Relaxed structures: Cd(0001) on Al2O3(0001) (corundum structure)

The metal film is strained to fit the substrate, and the learned potential PET-MAD placed it. DFT then relaxed the substrate's upper half and the film's two nearest planes, with the rest of the film rigid.

The strained film alone (28 Cd atoms), relaxed in r2SCAN+rVV10:
28
Lattice="-7.1281 -4.1154 0 0 -8.2309 0 0 0 28.8135" pbc="T T F"
Cd -2.061 -7.824 15.139
Cd -4.096 -10.197 15.161
Cd -5.106 -7.272 15.203
Cd -0.015 -5.487 15.18
Cd -3.071 -4.91 15.218
Cd -6.143 -4.296 15.204
Cd -1.053 -2.553 15.172
Cd -5.413 -9.008 17.819
Cd -0.333 -7.242 17.818
Cd -3.381 -6.654 17.814
Cd -6.434 -6.061 17.822
Cd -1.327 -4.302 17.819
Cd -4.398 -3.71 17.831
Cd -2.361 -1.371 17.8
Cd -4.083 -10.188 20.399
Cd -2.047 -7.837 20.399
Cd -5.102 -7.249 20.399
Cd -0.01 -5.485 20.399
Cd -3.065 -4.897 20.399
Cd -6.12 -4.309 20.399
Cd -1.028 -2.545 20.399
Cd -2.386 -9.6 23.185
Cd -5.441 -9.012 23.185
Cd -0.35 -7.249 23.185
Cd -3.404 -6.661 23.185
Cd -6.459 -6.073 23.185
Cd -1.368 -4.309 23.185
Cd -4.423 -3.721 23.185

The substrate's slab alone (24 Al and 36 O atoms), relaxed in r2SCAN+rVV10:
60
Lattice="-7.1281 -4.1154 0 0 -8.2309 0 0 0 28.8135" pbc="T T F"
Al -4.754 -5.489 5.5
Al -0.002 -5.489 5.5
Al -2.378 -1.374 5.5
O -5.45 -9.644 5.659
O -3.183 -8.13 5.658
O -5.628 -6.924 5.658
O -0.876 -6.924 5.658
O -3.074 -5.529 5.659
O -5.559 -4.015 5.658
O -0.807 -4.015 5.658
O -3.252 -2.809 5.658
O -0.698 -1.413 5.659
Al -4.754 -8.233 6.536
Al -2.378 -4.117 6.536
Al -0.002 -0.002 6.536
Al -2.377 -6.861 6.803
Al -4.754 -2.745 6.803
Al -0.002 -2.745 6.803
O -6.393 -11.066 7.804
O -4.011 -9.51 7.804
O -6.231 -8.235 7.804
O -1.479 -8.235 7.804
O -4.017 -6.95 7.804
O -6.387 -5.394 7.804
O -1.635 -5.394 7.804
O -3.855 -4.12 7.804
O -1.641 -2.835 7.804
Al -4.752 -5.487 8.661
Al 0 -5.487 8.661
Al -2.376 -1.372 8.661
Al -4.753 -8.231 9.115
Al -2.376 -4.116 9.115
Al 0 -0.001 9.115
O -5.65 -9.598 9.988
O -3.121 -8.326 9.988
O -5.487 -6.771 9.988
O -0.735 -6.771 9.988
O -3.274 -5.482 9.988
O -5.497 -4.21 9.988
O -0.745 -4.21 9.988
O -3.111 -2.656 9.988
O -0.898 -1.367 9.988
Al -2.377 -6.86 10.989
Al -4.753 -2.744 10.989
Al -0.001 -2.744 10.989
Al -4.753 -5.488 11.26
Al -0.001 -5.488 11.26
Al -2.377 -1.373 11.26
O -6.254 -10.912 12.133
O -3.948 -9.707 12.133
O -6.434 -8.191 12.133
O -1.681 -8.191 12.133
O -3.878 -6.797 12.133
O -6.324 -5.592 12.133
O -1.572 -5.592 12.133
O -4.057 -4.076 12.133
O -1.502 -2.682 12.133
Al -4.753 -8.232 12.281
Al -2.377 -4.116 12.281
Al -0.001 -0.001 12.281

The strained film alone (28 Cd atoms), relaxed in r2SCAN+rVV10:
28
Lattice="-7.1281 -4.1154 0 0 -8.2309 0 0 0 28.8135" pbc="T T F"
Cd -4.114 -10.274 14.786
Cd -2.078 -7.923 14.786
Cd -5.133 -7.335 14.786
Cd -0.041 -5.571 14.786
Cd -3.096 -4.983 14.786
Cd -6.151 -4.395 14.786
Cd -1.059 -2.631 14.786
Cd -5.439 -9.094 17.408
Cd -0.348 -7.33 17.408
Cd -3.402 -6.743 17.408
Cd -6.457 -6.155 17.408
Cd -1.366 -4.391 17.408
Cd -4.421 -3.803 17.408
Cd -2.384 -1.451 17.408
Cd -4.1 -10.272 19.971
Cd -2.063 -7.92 19.971
Cd -5.118 -7.332 19.971
Cd -0.027 -5.568 19.971
Cd -3.082 -4.981 19.971
Cd -6.137 -4.393 19.971
Cd -1.045 -2.629 19.971
Cd -5.458 -9.096 22.757
Cd -0.366 -7.332 22.757
Cd -3.421 -6.744 22.757
Cd -6.476 -6.156 22.757
Cd -1.384 -4.393 22.757
Cd -4.439 -3.805 22.757
Cd -2.403 -1.453 22.757
